Relaxed structures: Pnnm PtGe2(110) on P4/ncc Sr3SiO5(100)

6 cells of PtGe2(110) on 2 of Sr3SiO5(100), with [1-12] along [001]; the film is strained by +4.7% and −4.8% in the plane and +0.5% along its normal. The learned potential PET-MAD placed the film on the substrate, for up to three pairs of terminations. DFT then relaxed up to 6 Å on each side of the interface, with the rest of the substrate held and the rest of the film rigid, and the same atoms of each slab alone.

The interface (Ge72O120Pt36Si24Sr72), relaxed in r2SCAN+rVV10:
324
Lattice="0 10.7872 0 -13.805 0 0 0 0 48" pbc="T T F"
Sr -12.406 2.707 6.727
Sr -5.504 2.707 6.727
Sr -8.299 8.101 6.731
Sr -1.397 8.101 6.731
O -11.347 0.873 7.625
O -4.444 0.873 7.625
O -9.347 6.255 7.626
O -2.445 6.255 7.626
O -11.6 4.609 7.807
O -4.697 4.609 7.807
O -9.098 10.009 7.809
O -2.196 10.009 7.809
O -13.711 2.494 8.505
O -6.809 2.494 8.505
O -6.997 7.885 8.507
O -0.094 7.885 8.507
Si -10.32 0.018 8.571
Si -3.418 0.018 8.571
Si -10.383 5.409 8.572
Si -3.48 5.409 8.572
Sr -7.062 5.369 8.818
Sr -0.16 5.369 8.818
Sr -13.643 10.765 8.817
Sr -6.74 10.765 8.817
O -9.479 4.336 9.416
O -2.576 4.336 9.416
O -11.232 9.728 9.403
O -4.329 9.728 9.403
O -9.661 1.005 9.697
O -2.759 1.005 9.697
O -11.046 6.401 9.69
O -4.144 6.401 9.69
Sr -11.497 2.75 9.879
Sr -4.595 2.75 9.879
Sr -9.207 8.144 9.879
Sr -2.305 8.144 9.879
Sr -8.209 2.673 10.641
Sr -1.306 2.673 10.641
Sr -12.495 8.068 10.639
Sr -5.593 8.068 10.639
O -13.055 4.361 10.969
O -6.152 4.361 10.969
O -7.651 9.755 10.968
O -0.749 9.755 10.968
O -12.782 0.96 11.2
O -5.879 0.96 11.2
O -7.926 6.353 11.2
O -1.024 6.353 11.2
Sr -10.372 0.053 11.988
Sr -3.47 0.053 11.988
Si -13.786 5.38 12.016
Sr -10.335 5.446 11.984
Si -6.884 5.38 12.016
Sr -3.432 5.446 11.984
Si -6.92 10.774 12.016
Si -0.018 10.774 12.016
O -10.363 2.951 12.061
O -3.461 2.951 12.061
O -10.345 8.347 12.061
O -3.443 8.347 12.061
O -7.979 0.995 12.73
O -1.076 0.995 12.73
O -12.729 6.388 12.73
O -5.826 6.388 12.73
O -7.627 4.399 13.081
O -0.725 4.399 13.081
O -13.08 9.792 13.081
O -6.178 9.792 13.081
Sr -12.525 2.697 13.284
Sr -5.623 2.697 13.284
Sr -8.182 8.09 13.284
Sr -1.28 8.09 13.284
Sr -9.074 2.697 14.176
Sr -2.172 2.697 14.176
Sr -11.633 8.09 14.176
Sr -4.731 8.09 14.176
O -11.079 0.995 14.38
O -4.176 0.995 14.38
O -9.629 6.388 14.38
O -2.726 6.388 14.38
O -11.43 4.399 14.731
O -4.527 4.399 14.731
O -9.278 9.792 14.731
O -2.375 9.792 14.731
Si -10.354 0 15.456
Si -3.451 0 15.456
O -6.902 2.415 15.456
O 0 2.415 15.456
Sr -6.902 5.318 15.456
Sr 0 5.318 15.456
Si -10.354 5.394 15.456
Si -3.451 5.394 15.456
O -6.902 7.809 15.456
O 0 7.809 15.456
Sr -6.902 10.712 15.456
Sr 0 10.712 15.456
O -9.278 4.399 16.181
O -2.375 4.399 16.181
O -11.43 9.792 16.181
O -4.527 9.792 16.181
O -9.629 0.995 16.532
O -2.726 0.995 16.532
O -11.079 6.388 16.532
O -4.176 6.388 16.532
Sr -11.633 2.697 16.736
Sr -4.731 2.697 16.736
Sr -9.074 8.09 16.736
Sr -2.172 8.09 16.736
Sr -8.182 2.697 17.628
Sr -1.28 2.697 17.628
Sr -12.525 8.09 17.628
Sr -5.623 8.09 17.628
O -13.08 4.399 17.831
O -6.178 4.399 17.831
O -7.627 9.792 17.831
O -0.725 9.792 17.831
O -12.729 0.995 18.182
O -5.826 0.995 18.182
O -7.979 6.388 18.182
O -1.076 6.388 18.182
Si -6.902 0 18.907
Si 0 0 18.907
Sr -10.354 0.075 18.907
Sr -3.451 0.075 18.907
O -10.354 2.979 18.907
O -3.451 2.979 18.907
Si -6.902 5.394 18.907
Si 0 5.394 18.907
Sr -10.354 5.469 18.907
Sr -3.451 5.469 18.907
O -10.354 8.372 18.907
O -3.451 8.372 18.907
O -7.979 0.995 19.632
O -1.076 0.995 19.632
O -12.729 6.388 19.632
O -5.826 6.388 19.632
O -7.627 4.399 19.983
O -0.725 4.399 19.983
O -13.08 9.792 19.983
O -6.178 9.792 19.983
Sr -12.525 2.697 20.187
Sr -5.623 2.697 20.187
Sr -8.182 8.09 20.187
Sr -1.28 8.09 20.187
Sr -9.074 2.697 21.079
Sr -2.172 2.697 21.079
Sr -11.633 8.09 21.079
Sr -4.731 8.09 21.079
O -11.079 0.995 21.282
O -4.176 0.995 21.282
O -9.629 6.388 21.282
O -2.726 6.388 21.282
O -11.43 4.399 21.634
O -4.527 4.399 21.634
O -9.278 9.792 21.634
O -2.375 9.792 21.634
O -6.909 2.46 22.306
O -0.014 2.453 22.299
Si -10.374 5.406 22.345
O -13.801 7.865 22.302
O -6.889 7.881 22.3
Si -10.335 0.012 22.35
Si -3.433 0.012 22.352
Sr -6.905 5.343 22.428
Sr -0.015 5.337 22.421
Si -3.472 5.406 22.353
Sr -13.798 10.722 22.425
Sr -6.891 10.73 22.434
O -9.326 4.441 23.156
O -2.431 4.433 23.166
O -11.379 9.826 23.156
O -4.474 9.827 23.164
O -9.587 1.024 23.389
O -2.692 1.027 23.394
O -11.13 6.424 23.372
O -4.22 6.424 23.388
Sr -11.657 2.697 23.722
Sr -4.74 2.703 23.742
Sr -9.047 8.114 23.709
Sr -2.16 8.101 23.732
Sr -1.159 2.636 24.53
Sr -8.055 2.653 24.525
Sr -12.652 8.053 24.516
Sr -5.742 8.069 24.537
O -13.118 4.346 24.667
O -6.175 4.359 24.693
O -7.644 9.783 24.728
O -0.738 9.767 24.695
O -7.71 6.45 24.836
O -12.955 1.031 24.902
O -6.055 1.044 24.914
O -0.835 6.441 24.89
Sr -10.204 5.433 25.524
Sr -10.463 0.009 25.584
Sr -3.565 0.016 25.601
Sr -3.319 5.422 25.588
O -10.283 2.882 25.778
Si -13.772 5.362 25.772
Si -6.866 5.389 25.763
O -10.403 8.219 25.781
O -3.536 8.237 25.839
Si -0.021 10.75 25.798
Si -6.934 10.78 25.825
O -3.351 2.85 25.852
O -12.544 6.138 26.527
O -5.671 6.188 26.549
O -8.125 0.825 26.603
O -1.206 0.776 26.593
O -1.034 4.544 26.704
O -7.968 4.582 26.656
O -12.745 9.868 26.66
O -5.864 9.921 26.719
Sr -11.668 7.994 27.629
Sr -2.044 2.694 27.71
Sr -9.048 2.788 27.656
Sr -4.819 8.052 27.707
Ge -4.513 4.534 29.938
Ge -2.194 6.21 29.907
Ge -9.058 0.655 30.01
Ge -6.717 2.642 30.011
Ge -0.04 8.049 30.069
Ge -11.418 10.035 30.087
Ge -10.408 5.412 30.54
Ge -3.501 10.76 30.522
Ge -12.719 3.584 30.607
Ge -8.132 7.156 30.583
Ge -5.852 8.97 30.727
Ge -1.204 1.704 30.768
Pt -4.652 2.039 31.346
Pt -10.403 2.924 31.326
Pt -2.397 3.832 31.347
Pt -8.115 4.655 31.348
Pt -5.825 6.444 31.34
Pt -11.612 7.487 31.305
Pt -3.547 8.229 31.326
Pt -6.957 0.289 31.37
Pt -12.677 1.12 31.382
Pt -0.103 5.643 31.355
Pt -9.266 9.224 31.406
Pt -1.268 9.983 31.396
Ge -8.214 2.276 32.329
Ge -5.899 4.062 32.323
Ge -3.607 5.844 32.32
Ge -12.83 9.482 32.343
Ge -10.472 0.521 32.364
Ge -1.364 7.609 32.375
Ge -5.33 0.607 33.298
Ge -3.054 2.388 33.304
Ge -0.776 4.2 33.296
Ge -12.263 6.012 33.264
Ge -9.999 7.76 33.292
Ge -7.663 9.584 33.308
Ge -1.759 0.288 33.616
Ge -13.265 2.115 33.621
Ge -10.964 3.905 33.598
Ge -8.664 5.68 33.599
Ge -6.36 7.483 33.606
Ge -4.057 9.274 33.597
Ge -10.432 0.394 34.814
Ge -8.13 2.195 34.786
Ge -5.829 3.989 34.788
Ge -3.533 5.783 34.789
Ge -1.231 7.581 34.821
Ge -12.729 9.387 34.794
Pt -0.118 0.638 35.574
Pt -5.872 1.535 35.575
Pt -11.622 2.435 35.574
Pt -3.571 3.333 35.575
Pt -9.321 4.233 35.574
Pt -1.27 5.13 35.575
Pt -7.02 6.031 35.574
Pt -12.774 6.928 35.575
Pt -4.719 7.829 35.574
Pt -10.473 8.726 35.575
Pt -2.418 9.627 35.574
Pt -8.173 10.524 35.575
Ge -3.609 0.886 36.367
Ge -1.308 2.684 36.367
Ge -12.812 4.482 36.367
Ge -10.511 6.28 36.367
Ge -8.21 8.078 36.367
Ge -5.91 9.876 36.367
Ge -12.293 0.973 37.545
Ge -9.992 2.771 37.545
Ge -7.691 4.568 37.545
Ge -5.391 6.366 37.545
Ge -3.09 8.164 37.545
Ge -0.789 9.962 37.545
Ge -8.695 0.669 37.855
Ge -6.394 2.467 37.855
Ge -4.093 4.265 37.855
Ge -1.793 6.062 37.855
Ge -13.297 7.86 37.855
Ge -10.996 9.658 37.855
Ge -3.565 0.787 38.84
Ge -1.264 2.584 38.84
Ge -12.768 4.382 38.84
Ge -10.467 6.18 38.84
Ge -8.166 7.978 38.84
Ge -5.866 9.776 38.84
Pt -1.338 0.187 39.779
Pt -7.079 1.014 39.782
Pt -12.842 1.985 39.779
Pt -4.778 2.812 39.782
Pt -10.541 3.783 39.779
Pt -2.477 4.61 39.782
Pt -8.241 5.58 39.779
Pt -0.176 6.408 39.782
Pt -5.94 7.378 39.779
Pt -11.681 8.206 39.782
Pt -3.639 9.176 39.779
Pt -9.38 10.003 39.782
Ge -10.548 1.293 40.492
Ge -8.247 3.091 40.492
Ge -5.947 4.888 40.492
Ge -3.646 6.686 40.492
Ge -1.345 8.484 40.492
Ge -12.849 10.282 40.492
Ge -4.934 0.414 41.24
Ge -2.633 2.211 41.24
Ge -0.332 4.009 41.24
Ge -11.836 5.807 41.24
Ge -9.536 7.605 41.24
Ge -7.235 9.403 41.24
